Relaxed point defects in SrNb2Se4 (Pbcm)

Each is one defect in a periodic cell, named by the atoms that it adds and removes. Nearby atoms may have rearranged, and its site needn't be the most stable one. Unless it was free, the lattice is the bulk crystal's, which may come from another functional.

One Nb vacancy (Nb31Se64Sr16, charge +1), relaxed in r2SCAN+rVV10:
111
Lattice="0 0 -14.0731 12.2124 0 -7.0366 0 -15.4817 0" pbc="T T T"
Nb 11.135 -11.639 -19.35
Se 9.192 -9.955 -19.35
Se 9.243 -5.525 -19.352
Sr 11.101 -0.056 -19.352
Nb 8.132 -11.602 -17.602
Se 12.164 -9.958 -17.605
Se 6.135 -5.508 -17.582
Nb 10.192 -3.867 -17.587
Se 6.133 -2.212 -17.596
Se 12.077 -13.281 -17.541
Se 9.2 -13.256 -15.853
Nb 5.134 -11.584 -15.882
Se 9.109 -9.906 -15.877
Sr 7.224 -15.459 -15.81
Se 3.12 -13.246 -15.797
Nb 11.146 -11.576 -15.817
Se 3.01 -10 -15.767
Sr 4.989 -7.701 -15.829
Sr 11.094 -7.667 -15.837
Se 9.118 -5.509 -15.835
Nb 7.162 -3.836 -15.824
Se 3.129 -2.2 -15.834
Se 9.233 -2.189 -15.833
Nb 8.15 -11.586 -14.173
Se 12.191 -13.26 -14.081
Se 6.103 -13.207 -14.097
Se 6.116 -9.933 -14.127
Se 12.205 -9.944 -14.066
Se 0.042 -5.529 -14.066
Se 6.133 -5.511 -14.083
Nb 4.08 -3.869 -14.074
Nb 10.176 -3.864 -14.071
Se 0.037 -2.223 -14.067
Se 6.119 -2.205 -14.051
Nb 1.925 -11.689 -14.03
Sr 4.944 -15.394 -12.308
Se 2.659 -13.521 -12.313
Se 9.057 -13.227 -12.316
Nb 11.157 -11.618 -12.318
Se 3.133 -10.201 -12.311
Se 9.172 -9.975 -12.316
Sr 1.262 -7.828 -12.316
Sr 7.194 -7.772 -12.313
Se 3.143 -5.541 -12.315
Se 9.221 -5.543 -12.315
Nb 1.077 -3.889 -12.313
Nb 7.158 -3.884 -12.312
Se 3.042 -2.22 -12.316
Se 9.115 -2.219 -12.316
Sr 11.057 -0.034 -12.315
Se 12.192 -13.26 -10.553
Nb 1.918 -11.687 -10.604
Se 12.208 -9.944 -10.568
Se 0.042 -5.529 -10.565
Nb 4.081 -3.869 -10.552
Nb 10.176 -3.864 -10.556
Se 0.036 -2.223 -10.564
Se 6.121 -2.204 -10.576
Se 6.104 -13.205 -10.532
Nb 8.154 -11.584 -10.468
Se 6.116 -9.936 -10.503
Se 6.133 -5.511 -10.545
Se 3.009 -10 -8.861
Sr 1.164 -15.473 -8.823
Sr 7.226 -15.454 -8.818
Se 3.121 -13.245 -8.833
Se 9.2 -13.247 -8.776
Nb 5.135 -11.583 -8.751
Nb 11.149 -11.575 -8.818
Se 9.111 -9.912 -8.753
Sr 4.99 -7.706 -8.798
Sr 11.095 -7.67 -8.791
Se 3.02 -5.519 -8.794
Se 9.12 -5.508 -8.797
Nb 1.06 -3.852 -8.797
Nb 7.163 -3.835 -8.8
Se 3.129 -2.201 -8.796
Se 9.234 -2.189 -8.797
Se 12.08 -13.276 -7.09
Nb 2.037 -11.614 -7.052
Se 6.096 -13.274 -7.013
Nb 8.128 -11.601 -7.027
Se 12.169 -9.964 -7.026
Se 6.086 -9.938 -6.984
Se 0.022 -5.511 -7.043
Se 6.136 -5.509 -7.048
Nb 4.078 -3.866 -7.035
Nb 10.193 -3.866 -7.038
Se 0.023 -2.212 -7.034
Se 6.132 -2.212 -7.033
Se 2.98 -13.287 -5.279
Se 9.08 -13.289 -5.279
Nb 5.043 -11.631 -5.277
Se 3.079 -9.965 -5.278
Sr 1.141 -7.726 -5.281
Sr 7.269 -7.709 -5.278
Se 3.13 -5.534 -5.278
Nb 1.054 -3.885 -5.276
Nb 7.166 -3.88 -5.275
Se 3.01 -2.222 -5.28
Se 9.131 -2.22 -5.278
Sr 4.964 -0.06 -5.276
Se 6.088 -9.937 -3.568
Se 6.097 -13.277 -3.54
Nb 2.04 -11.614 -3.505
Se 0.021 -5.511 -3.514
Nb 4.077 -3.866 -3.518
Se 0.023 -2.212 -3.524
Se 3.019 -5.519 -1.765
Nb 1.06 -3.852 -1.756
Sr 1.161 -15.472 -1.738

One Nb vacancy (Nb31Se64Sr16, charge -2, atomic moments summing to 0.8 μB), relaxed in r2SCAN+rVV10:
111
Lattice="0 0 -14.0731 12.2124 0 -7.0366 0 -15.4817 0" pbc="T T T"
Nb 11.117 -11.645 -19.353
Se 9.241 -5.535 -19.351
Se 9.192 -9.95 -19.348
Sr 11.126 -0.014 -19.349
Nb 8.134 -11.597 -17.602
Se 12.178 -9.968 -17.607
Se 6.141 -5.51 -17.581
Nb 10.205 -3.874 -17.588
Se 6.14 -2.203 -17.599
Se 12.06 -13.277 -17.533
Nb 5.061 -11.569 -15.869
Se 9.099 -9.892 -15.872
Sr 11.101 -7.707 -15.862
Sr 7.219 -15.41 -15.805
Se 3.112 -13.258 -15.835
Se 9.191 -13.247 -15.842
Nb 11.129 -11.567 -15.824
Se 2.971 -9.969 -15.774
Sr 4.991 -7.751 -15.834
Se 9.131 -5.51 -15.832
Nb 7.169 -3.834 -15.825
Se 3.129 -2.197 -15.832
Se 9.237 -2.186 -15.837
Nb 8.15 -11.571 -14.153
Se 12.179 -13.257 -14.085
Se 6.088 -13.201 -14.093
Nb 1.923 -11.713 -14.066
Se 6.111 -9.896 -14.127
Se 12.193 -9.938 -14.068
Se 0.06 -5.543 -14.058
Se 6.141 -5.514 -14.087
Nb 4.091 -3.869 -14.074
Nb 10.186 -3.862 -14.071
Se 0.046 -2.224 -14.061
Se 6.126 -2.198 -14.049
Sr 11.059 -15.471 -12.313
Sr 4.947 -15.303 -12.315
Se 2.597 -13.606 -12.32
Se 9.057 -13.228 -12.315
Nb 11.157 -11.615 -12.316
Se 3.189 -10.351 -12.318
Se 9.188 -9.959 -12.312
Sr 1.367 -7.957 -12.316
Sr 7.191 -7.823 -12.318
Se 3.151 -5.549 -12.314
Se 9.222 -5.541 -12.314
Nb 1.091 -3.892 -12.312
Nb 7.164 -3.881 -12.313
Se 3.065 -2.22 -12.314
Se 9.127 -2.214 -12.316
Nb 1.929 -11.715 -10.569
Se 12.191 -9.938 -10.562
Se 0.06 -5.544 -10.572
Nb 4.091 -3.871 -10.551
Nb 10.186 -3.86 -10.554
Se 0.046 -2.225 -10.568
Se 6.125 -2.198 -10.58
Se 12.177 -13.257 -10.544
Se 6.094 -13.196 -10.541
Nb 8.149 -11.572 -10.481
Se 6.112 -9.911 -10.509
Se 6.142 -5.514 -10.544
Se 2.975 -9.97 -8.86
Sr 1.16 -15.429 -8.847
Sr 7.216 -15.407 -8.829
Se 3.117 -13.263 -8.794
Se 9.19 -13.246 -8.781
Nb 5.068 -11.571 -8.766
Nb 11.125 -11.566 -8.805
Se 9.094 -9.893 -8.752
Sr 4.997 -7.754 -8.8
Sr 11.099 -7.708 -8.768
Se 3.035 -5.521 -8.791
Se 9.132 -5.508 -8.798
Nb 1.066 -3.856 -8.799
Nb 7.168 -3.833 -8.8
Se 3.129 -2.199 -8.797
Se 9.236 -2.185 -8.791
Se 12.055 -13.276 -7.097
Nb 2.025 -11.608 -7.055
Se 6.082 -13.257 -7.029
Nb 8.131 -11.597 -7.028
Se 12.174 -9.965 -7.021
Se 6.076 -9.945 -6.997
Se 0.026 -5.518 -7.044
Se 6.142 -5.511 -7.049
Nb 4.085 -3.863 -7.034
Nb 10.204 -3.872 -7.036
Se 0.032 -2.205 -7.035
Se 6.139 -2.202 -7.031
Se 2.968 -13.274 -5.279
Se 9.064 -13.296 -5.276
Nb 5.044 -11.627 -5.279
Se 3.078 -9.963 -5.279
Sr 1.135 -7.765 -5.279
Sr 7.254 -7.752 -5.279
Se 3.128 -5.536 -5.277
Nb 1.06 -3.881 -5.275
Nb 7.174 -3.877 -5.277
Se 3.024 -2.215 -5.279
Se 9.152 -2.22 -5.278
Sr 4.969 -0.005 -5.276
Se 6.076 -9.947 -3.557
Se 6.081 -13.254 -3.524
Nb 2.022 -11.606 -3.508
Se 0.026 -5.517 -3.511
Nb 4.085 -3.863 -3.518
Se 0.033 -2.203 -3.52
Se 3.033 -5.519 -1.765
Nb 1.066 -3.854 -1.753
Sr 1.163 -15.427 -1.71

One Nb vacancy (Nb31Se64Sr16, charge -4, atomic moments summing to 0.8 μB), relaxed in r2SCAN+rVV10:
111
Lattice="0 0 -14.0731 12.2124 0 -7.0366 0 -15.4817 0" pbc="T T T"
Sr 11.124 -15.475 -19.35
Nb 11.124 -11.643 -19.351
Se 9.194 -9.953 -19.354
Se 9.238 -5.533 -19.35
Nb 8.137 -11.596 -17.599
Se 12.171 -9.956 -17.605
Se 6.14 -5.512 -17.577
Nb 10.203 -3.87 -17.585
Se 6.139 -2.2 -17.593
Se 12.054 -13.275 -17.529
Nb 5.074 -11.57 -15.871
Se 9.077 -9.887 -15.856
Sr 11.09 -7.728 -15.86
Sr 7.21 -15.375 -15.786
Se 3.118 -13.257 -15.838
Se 9.188 -13.248 -15.834
Nb 11.111 -11.561 -15.832
Se 2.965 -9.969 -15.778
Sr 4.997 -7.785 -15.825
Se 9.132 -5.508 -15.831
Nb 7.167 -3.834 -15.822
Se 3.125 -2.195 -15.829
Se 9.229 -2.183 -15.833
Se 12.183 -13.256 -14.09
Se 6.073 -13.202 -14.06
Nb 1.923 -11.709 -14.079
Nb 8.164 -11.574 -14.115
Se 6.087 -9.902 -14.096
Se 12.199 -9.937 -14.07
Se 0.057 -5.544 -14.06
Se 6.14 -5.519 -14.084
Nb 4.089 -3.872 -14.073
Nb 10.185 -3.861 -14.071
Se 0.045 -2.221 -14.06
Se 6.123 -2.199 -14.045
Sr 11.069 -15.453 -12.315
Sr 4.944 -15.285 -12.312
Se 2.583 -13.627 -12.321
Se 9.073 -13.243 -12.318
Nb 11.158 -11.617 -12.318
Se 3.199 -10.334 -12.318
Se 9.211 -9.945 -12.316
Sr 1.377 -7.99 -12.318
Sr 7.188 -7.855 -12.316
Se 3.144 -5.552 -12.314
Se 9.219 -5.542 -12.314
Nb 1.087 -3.891 -12.312
Nb 7.164 -3.883 -12.312
Se 3.065 -2.223 -12.313
Se 9.131 -2.212 -12.314
Se 6.085 -13.199 -10.564
Nb 1.918 -11.708 -10.568
Se 12.197 -9.938 -10.562
Se 0.057 -5.544 -10.569
Nb 4.09 -3.873 -10.55
Nb 10.186 -3.861 -10.554
Se 0.045 -2.22 -10.567
Se 6.124 -2.2 -10.58
Se 12.182 -13.258 -10.544
Nb 8.168 -11.576 -10.514
Se 6.096 -9.91 -10.526
Se 6.141 -5.519 -10.543
Sr 1.168 -15.402 -8.852
Se 2.971 -9.973 -8.864
Sr 7.213 -15.379 -8.843
Se 3.122 -13.257 -8.804
Se 9.192 -13.253 -8.795
Nb 5.089 -11.571 -8.761
Nb 11.111 -11.561 -8.802
Se 9.079 -9.884 -8.772
Sr 4.996 -7.782 -8.805
Sr 11.095 -7.73 -8.767
Se 3.038 -5.523 -8.79
Se 9.135 -5.509 -8.798
Nb 1.065 -3.856 -8.799
Nb 7.169 -3.836 -8.8
Se 3.126 -2.198 -8.797
Se 9.231 -2.184 -8.793
Se 12.054 -13.272 -7.1
Nb 2.034 -11.608 -7.054
Se 6.087 -13.269 -7.029
Nb 8.133 -11.597 -7.041
Se 12.173 -9.961 -7.025
Se 6.08 -9.937 -6.996
Se 0.026 -5.521 -7.044
Se 6.141 -5.514 -7.049
Nb 4.084 -3.863 -7.032
Nb 10.203 -3.87 -7.037
Se 0.034 -2.201 -7.036
Se 6.139 -2.2 -7.033
Sr 4.978 -15.472 -5.272
Se 2.97 -13.283 -5.283
Se 9.067 -13.29 -5.281
Nb 5.05 -11.63 -5.284
Se 3.088 -9.959 -5.283
Sr 1.137 -7.786 -5.279
Sr 7.258 -7.769 -5.275
Se 3.125 -5.537 -5.276
Nb 1.061 -3.88 -5.275
Nb 7.171 -3.875 -5.275
Se 3.026 -2.211 -5.277
Se 9.152 -2.217 -5.277
Se 6.079 -9.944 -3.559
Se 6.086 -13.261 -3.526
Nb 2.033 -11.607 -3.515
Se 0.026 -5.52 -3.511
Nb 4.084 -3.862 -3.516
Se 0.034 -2.201 -3.519
Se 3.038 -5.523 -1.764
Nb 1.066 -3.856 -1.753
Sr 1.164 -15.4 -1.705

One Se vacancy (Nb32Se63Sr16, charge -2), loosely relaxed in r2SCAN+rVV10:
111
Lattice="0 0 -14.0731 12.2124 0 -7.0366 0 -15.4817 0" pbc="T T T"
Nb 11.2 -11.659 -19.362
Se 9.254 -9.954 -19.359
Se 9.232 -5.518 -19.343
Sr 11.065 -0.007 -19.349
Se 12.165 -13.301 -17.566
Nb 8.149 -11.577 -17.598
Se 6.137 -5.511 -17.594
Nb 10.192 -3.854 -17.58
Se 6.117 -2.203 -17.589
Sr 11.152 -7.726 -15.996
Nb 11.158 -11.564 -15.856
Sr 4.965 -7.703 -15.909
Sr 7.212 -15.417 -15.807
Se 9.164 -13.206 -15.806
Nb 5.007 -11.58 -15.849
Se 2.966 -9.921 -15.759
Se 9.082 -9.889 -15.838
Se 9.139 -5.516 -15.832
Nb 7.161 -3.849 -15.83
Se 3.112 -2.21 -15.816
Se 9.214 -2.18 -15.827
Se 12.172 -13.223 -14.086
Nb 2.073 -11.752 -14.14
Nb 8.078 -11.546 -14.071
Se 12.181 -9.922 -14.095
Se 6.124 -5.539 -14.09
Se 12.206 -5.523 -14.094
Nb 4.061 -3.901 -14.06
Nb 10.163 -3.857 -14.066
Se 0.028 -2.198 -14.058
Se 6.11 -2.231 -14.062
Se 6.021 -13.217 -14.043
Se 0.081 -9.995 -14.031
Se 5.901 -9.912 -14.013
Se 0.039 -5.509 -14.036
Sr 11.037 -15.465 -12.32
Se 2.892 -13.403 -12.326
Se 9.054 -13.216 -12.325
Nb 4.777 -11.616 -12.289
Nb 11.145 -11.586 -12.323
Se 9.177 -9.919 -12.319
Sr 2.377 -8.793 -12.349
Sr 7.23 -7.772 -12.317
Se 3.066 -5.605 -12.312
Se 9.218 -5.536 -12.309
Nb 1.057 -3.881 -12.31
Nb 7.146 -3.9 -12.309
Se 3.033 -2.243 -12.31
Se 9.099 -2.212 -12.307
Sr 4.968 -0.012 -12.312
Se 6.033 -13.223 -10.587
Se 12.171 -13.231 -10.563
Nb 8.082 -11.55 -10.571
Se 0.093 -9.984 -10.623
Se 5.922 -9.908 -10.601
Se 0.04 -5.504 -10.586
Nb 4.06 -3.903 -10.557
Se 0.028 -2.196 -10.564
Se 6.109 -2.233 -10.558
Nb 2.108 -11.734 -10.517
Se 12.177 -9.924 -10.547
Se 6.125 -5.539 -10.534
Se 12.207 -5.524 -10.529
Nb 10.163 -3.86 -10.548
Se 2.983 -9.917 -8.877
Sr 1.131 -15.445 -8.79
Sr 7.209 -15.425 -8.818
Se 9.16 -13.215 -8.834
Nb 5.021 -11.58 -8.791
Nb 11.149 -11.571 -8.797
Se 9.081 -9.893 -8.803
Se 2.993 -5.523 -8.785
Se 9.137 -5.518 -8.785
Nb 7.159 -3.851 -8.785
Nb 1.034 -3.849 -8.799
Se 3.113 -2.21 -8.803
Se 9.213 -2.182 -8.789
Se 3.115 -13.306 -8.721
Sr 4.968 -7.697 -8.721
Sr 11.147 -7.724 -8.642
Se 12.144 -13.309 -7.081
Nb 2.031 -11.575 -7.051
Se 6.092 -13.241 -7.038
Nb 8.143 -11.581 -7.046
Se 6.084 -9.94 -7.027
Se 6.135 -5.512 -7.023
Nb 4.065 -3.87 -7.03
Nb 10.191 -3.855 -7.033
Se 0.011 -2.208 -7.02
Se 6.115 -2.204 -7.03
Sr 4.949 -15.478 -5.271
Se 9.09 -13.26 -5.284
Se 2.966 -13.245 -5.286
Nb 5.041 -11.605 -5.284
Se 3.085 -9.918 -5.283
Sr 1.086 -7.756 -5.281
Sr 7.288 -7.775 -5.275
Se 3.106 -5.546 -5.272
Nb 1.036 -3.894 -5.272
Nb 7.158 -3.868 -5.271
Se 3.004 -2.224 -5.273
Se 9.122 -2.208 -5.273
Se 6.093 -13.235 -3.52
Nb 2.025 -11.577 -3.523
Se 6.081 -9.943 -3.53
Nb 4.066 -3.87 -3.512
Se 0.008 -2.21 -3.529
Se 3.113 -13.31 -1.854
Sr 1.127 -15.446 -1.772
Se 2.995 -5.523 -1.761
Nb 1.034 -3.85 -1.745

One Se vacancy (Nb32Se63Sr16, charge -4), relaxed in r2SCAN+rVV10:
111
Lattice="0 0 -14.0731 12.2124 0 -7.0366 0 -15.4817 0" pbc="T T T"
Se 9.221 -9.982 -19.359
Se 9.224 -5.534 -19.352
Nb 11.199 -11.654 -19.35
Sr 11.077 -0.03 -19.338
Se 6.104 -13.289 -17.559
Nb 8.165 -11.639 -17.597
Se 12.208 -9.957 -17.593
Se 6.134 -5.529 -17.593
Nb 10.179 -3.865 -17.584
Se 6.13 -2.215 -17.577
Nb 11.196 -11.64 -15.856
Sr 4.961 -7.742 -15.868
Se 9.212 -13.309 -15.84
Nb 5.094 -11.592 -15.796
Se 2.995 -9.98 -15.79
Se 9.141 -9.976 -15.844
Sr 11.103 -7.742 -15.821
Se 9.12 -5.535 -15.841
Nb 7.149 -3.86 -15.812
Se 3.124 -2.204 -15.838
Se 9.202 -2.19 -15.825
Sr 7.154 -15.445 -15.661
Se 3.146 -13.306 -15.69
Se 12.204 -13.304 -14.073
Nb 8.165 -11.627 -14.078
Se 0.033 -9.979 -14.063
Se 6.18 -9.881 -14.142
Se 6.111 -5.554 -14.09
Se 0.023 -5.517 -14.07
Nb 4.065 -3.881 -14.073
Nb 10.17 -3.882 -14.079
Se 0.026 -2.203 -14.075
Se 0.071 -13.318 -14.022
Se 6.043 -13.244 -13.989
Se 6.092 -2.241 -14.023
Nb 2.099 -11.626 -13.929
Se 9.103 -13.299 -12.311
Nb 11.183 -11.663 -12.304
Nb 5.178 -11.449 -12.329
Se 9.245 -9.969 -12.318
Se 3.161 -9.892 -12.303
Sr 1.14 -7.791 -12.296
Sr 7.257 -7.786 -12.327
Se 9.234 -5.564 -12.323
Se 3.111 -5.545 -12.314
Nb 1.082 -3.864 -12.312
Nb 7.147 -3.918 -12.322
Se 3.072 -2.163 -12.326
Se 9.101 -2.237 -12.324
Sr 11.057 -0.039 -12.294
Sr 3.657 -14.445 -12.117
Se 0.078 -13.306 -10.603
Se 6.064 -13.23 -10.637
Nb 2.066 -11.574 -10.64
Nb 8.165 -11.612 -10.558
Se 6.108 -5.548 -10.555
Nb 4.065 -3.867 -10.565
Nb 10.176 -3.88 -10.561
Se 0.03 -2.202 -10.561
Se 6.095 -2.228 -10.626
Se 12.208 -13.302 -10.539
Se 6.173 -9.864 -10.499
Se 0.028 -5.514 -10.55
Sr 7.165 -15.444 -8.981
Se 3.132 -13.329 -8.951
Nb 5.049 -11.579 -8.859
Se 9.216 -13.296 -8.795
Nb 11.198 -11.632 -8.776
Se 9.145 -9.968 -8.787
Se 2.975 -9.938 -8.812
Sr 4.942 -7.737 -8.765
Sr 11.109 -7.743 -8.78
Se 3.007 -5.521 -8.81
Se 9.123 -5.529 -8.801
Nb 7.147 -3.854 -8.829
Nb 1.066 -3.841 -8.796
Se 3.125 -2.185 -8.812
Se 9.207 -2.192 -8.815
Sr 1.119 -15.465 -8.742
Se 6.091 -13.284 -7.102
Nb 2.073 -11.674 -7.092
Se 6.13 -5.521 -7.055
Nb 4.066 -3.869 -7.053
Se 6.128 -2.21 -7.067
Nb 8.158 -11.635 -7.049
Se 0.019 -10.008 -7.039
Se 6.091 -9.991 -7.033
Se 0.03 -5.538 -7.049
Nb 10.173 -3.863 -7.045
Se 0.009 -2.223 -7.017
Se 3.009 -13.345 -5.284
Se 9.111 -13.304 -5.287
Nb 5.068 -11.679 -5.291
Se 3.092 -10.029 -5.28
Sr 1.143 -7.806 -5.291
Sr 7.252 -7.788 -5.301
Se 3.125 -5.56 -5.29
Nb 1.061 -3.901 -5.275
Nb 7.152 -3.883 -5.285
Se 3.024 -2.215 -5.285
Se 9.114 -2.219 -5.282
Sr 5.039 -0.034 -5.286
Nb 2.065 -11.671 -3.486
Se 0.025 -10.002 -3.509
Se 6.101 -9.99 -3.543
Se 0.022 -5.54 -3.515
Nb 4.073 -3.879 -3.523
Se 0.02 -2.228 -3.53
Sr 1.15 -15.451 -1.793
Se 3.008 -5.533 -1.771
Nb 1.054 -3.856 -1.763

One Se vacancy (Nb32Se63Sr16, charge -1, atomic moments summing to 0.8 μB), relaxed in r2SCAN+rVV10:
111
Lattice="0 0 -14.0731 12.2124 0 -7.0366 0 -15.4817 0" pbc="T T T"
Nb 11.182 -11.653 -19.358
Se 9.233 -9.958 -19.355
Se 9.232 -5.527 -19.347
Sr 11.061 -0.022 -19.349
Se 12.163 -13.299 -17.569
Nb 8.141 -11.585 -17.595
Se 6.133 -5.513 -17.596
Nb 10.193 -3.865 -17.584
Se 6.116 -2.208 -17.594
Sr 11.134 -7.713 -15.973
Nb 11.157 -11.568 -15.851
Sr 4.98 -7.694 -15.896
Sr 7.219 -15.434 -15.814
Se 9.168 -13.215 -15.807
Nb 5.022 -11.572 -15.824
Se 2.974 -9.916 -15.75
Se 9.083 -9.897 -15.839
Se 9.132 -5.518 -15.832
Nb 7.159 -3.851 -15.832
Se 3.113 -2.213 -15.82
Se 9.216 -2.187 -15.834
Se 12.18 -13.225 -14.084
Nb 2.051 -11.718 -14.102
Nb 8.094 -11.552 -14.066
Se 12.182 -9.924 -14.092
Se 6.125 -5.536 -14.087
Se 12.207 -5.524 -14.093
Nb 4.062 -3.901 -14.063
Nb 10.165 -3.859 -14.069
Se 0.026 -2.206 -14.06
Se 6.111 -2.231 -14.066
Se 6.041 -13.219 -14.043
Se 0.048 -9.982 -14.025
Se 5.944 -9.915 -14.017
Se 0.044 -5.521 -14.038
Sr 11.047 -15.476 -12.316
Se 2.921 -13.373 -12.323
Se 9.068 -13.223 -12.321
Nb 4.848 -11.626 -12.307
Nb 11.152 -11.589 -12.32
Se 9.188 -9.921 -12.318
Sr 2.241 -8.669 -12.335
Sr 7.246 -7.758 -12.315
Se 3.074 -5.598 -12.312
Se 9.221 -5.532 -12.311
Nb 1.055 -3.887 -12.311
Nb 7.149 -3.897 -12.31
Se 3.029 -2.245 -12.312
Se 9.102 -2.211 -12.311
Sr 4.969 -0.028 -12.312
Se 6.047 -13.224 -10.588
Se 12.181 -13.229 -10.556
Nb 8.095 -11.554 -10.573
Se 0.06 -9.978 -10.619
Se 5.952 -9.915 -10.606
Se 0.044 -5.518 -10.587
Nb 4.062 -3.901 -10.556
Se 0.026 -2.205 -10.564
Se 6.111 -2.232 -10.557
Nb 2.072 -11.713 -10.548
Se 12.18 -9.925 -10.545
Se 6.126 -5.536 -10.538
Se 12.208 -5.524 -10.533
Nb 10.165 -3.861 -10.549
Se 2.98 -9.917 -8.886
Sr 1.128 -15.459 -8.789
Sr 7.217 -15.438 -8.813
Se 9.166 -13.22 -8.83
Nb 5.026 -11.575 -8.812
Nb 11.151 -11.571 -8.795
Se 9.082 -9.9 -8.799
Se 2.996 -5.528 -8.788
Se 9.13 -5.519 -8.79
Nb 1.036 -3.855 -8.802
Nb 7.158 -3.851 -8.786
Se 3.113 -2.213 -8.803
Se 9.216 -2.188 -8.787
Se 3.1 -13.287 -8.749
Sr 4.979 -7.694 -8.732
Sr 11.131 -7.711 -8.661
Se 12.149 -13.303 -7.072
Nb 2.03 -11.574 -7.055
Se 6.082 -13.239 -7.047
Nb 8.14 -11.588 -7.046
Se 6.081 -9.945 -7.032
Se 6.132 -5.514 -7.027
Nb 4.064 -3.873 -7.031
Nb 10.192 -3.866 -7.034
Se 0.011 -2.214 -7.023
Se 6.115 -2.208 -7.029
Se 9.082 -13.268 -5.282
Se 2.967 -13.243 -5.283
Nb 5.038 -11.606 -5.282
Se 3.085 -9.92 -5.281
Sr 1.087 -7.752 -5.281
Sr 7.276 -7.768 -5.278
Se 3.106 -5.546 -5.274
Nb 1.037 -3.895 -5.274
Nb 7.158 -3.875 -5.273
Se 3.004 -2.226 -5.275
Se 9.122 -2.219 -5.275
Sr 4.949 -0.002 -5.273
Se 6.082 -13.236 -3.511
Nb 2.028 -11.574 -3.514
Se 6.079 -9.945 -3.526
Nb 4.065 -3.873 -3.514
Se 0.01 -2.214 -3.528
Sr 1.129 -15.459 -1.772
Se 3.102 -13.288 -1.818
Se 2.996 -5.529 -1.763
Nb 1.036 -3.855 -1.745

One Se vacancy (Nb32Se63Sr16, charge -3, atomic moments summing to 0.6 μB), relaxed in r2SCAN+rVV10:
111
Lattice="0 0 -14.0731 12.2124 0 -7.0366 0 -15.4817 0" pbc="T T T"
Nb 11.185 -11.657 -19.356
Se 9.214 -9.984 -19.354
Se 9.222 -5.535 -19.354
Sr 11.067 -0.032 -19.348
Se 6.098 -13.291 -17.553
Nb 8.159 -11.64 -17.595
Se 12.209 -9.966 -17.601
Se 6.131 -5.528 -17.59
Nb 10.175 -3.865 -17.588
Se 6.131 -2.215 -17.576
Nb 11.195 -11.639 -15.857
Sr 4.956 -7.744 -15.866
Se 9.21 -13.305 -15.838
Nb 5.093 -11.593 -15.79
Se 2.993 -9.981 -15.785
Se 9.141 -9.976 -15.847
Sr 11.1 -7.742 -15.829
Se 9.122 -5.53 -15.841
Nb 7.147 -3.858 -15.811
Se 3.121 -2.205 -15.835
Se 9.203 -2.192 -15.826
Sr 7.156 -15.443 -15.661
Se 3.137 -13.301 -15.673
Se 12.206 -13.3 -14.076
Nb 8.168 -11.621 -14.078
Se 0.022 -9.98 -14.063
Se 6.181 -9.881 -14.143
Se 6.109 -5.551 -14.087
Se 0.023 -5.516 -14.071
Nb 4.066 -3.878 -14.073
Nb 10.172 -3.881 -14.078
Se 0.027 -2.205 -14.074
Se 0.057 -13.317 -14.024
Se 6.05 -13.237 -13.985
Se 6.092 -2.238 -14.021
Nb 2.074 -11.62 -13.915
Se 9.11 -13.292 -12.312
Nb 11.188 -11.656 -12.309
Nb 5.189 -11.44 -12.317
Se 9.249 -9.965 -12.317
Se 3.168 -9.887 -12.307
Sr 1.143 -7.794 -12.303
Sr 7.254 -7.784 -12.323
Se 9.231 -5.559 -12.32
Se 3.11 -5.54 -12.315
Nb 1.079 -3.864 -12.314
Nb 7.145 -3.915 -12.319
Se 3.072 -2.168 -12.325
Se 9.102 -2.237 -12.322
Sr 11.059 -0.037 -12.3
Sr 3.693 -14.457 -12.149
Nb 2.06 -11.591 -10.679
Se 0.062 -13.311 -10.607
Se 6.075 -13.228 -10.639
Nb 8.171 -11.61 -10.555
Se 0.024 -5.514 -10.555
Se 6.106 -5.545 -10.554
Nb 4.066 -3.868 -10.565
Nb 10.177 -3.88 -10.559
Se 0.027 -2.204 -10.561
Se 6.094 -2.229 -10.623
Se 12.21 -13.3 -10.544
Se 6.185 -9.869 -10.492
Sr 7.171 -15.447 -8.974
Se 3.131 -13.325 -8.963
Nb 5.075 -11.586 -8.86
Se 9.215 -13.295 -8.793
Nb 11.197 -11.632 -8.778
Se 2.987 -9.957 -8.828
Se 9.147 -9.968 -8.782
Sr 4.951 -7.739 -8.77
Sr 11.107 -7.74 -8.786
Se 3.009 -5.519 -8.805
Se 9.123 -5.528 -8.801
Nb 7.146 -3.855 -8.828
Nb 1.056 -3.845 -8.796
Se 3.119 -2.189 -8.808
Se 9.207 -2.195 -8.813
Sr 1.112 -15.462 -8.747
Se 6.095 -13.287 -7.096
Nb 2.072 -11.673 -7.086
Se 6.129 -5.522 -7.054
Se 6.131 -2.213 -7.064
Nb 8.159 -11.637 -7.045
Se 0.026 -10.009 -7.044
Se 6.092 -9.993 -7.03
Se 0.026 -5.536 -7.048
Nb 4.07 -3.869 -7.046
Nb 10.175 -3.865 -7.044
Se 0.011 -2.226 -7.019
Se 3.01 -13.343 -5.28
Se 9.102 -13.306 -5.283
Nb 5.068 -11.681 -5.287
Se 3.093 -10.032 -5.279
Sr 1.148 -7.806 -5.287
Sr 7.252 -7.788 -5.292
Se 3.125 -5.554 -5.287
Nb 1.061 -3.899 -5.277
Nb 7.151 -3.885 -5.282
Se 3.024 -2.217 -5.282
Se 9.113 -2.223 -5.284
Sr 5.04 -0.035 -5.285
Nb 2.066 -11.67 -3.485
Se 0.029 -10.002 -3.51
Se 6.096 -9.992 -3.54
Se 0.023 -5.538 -3.517
Nb 4.074 -3.876 -3.522
Se 0.02 -2.228 -3.532
Sr 1.144 -15.451 -1.791
Se 3.008 -5.529 -1.769
Nb 1.052 -3.855 -1.762
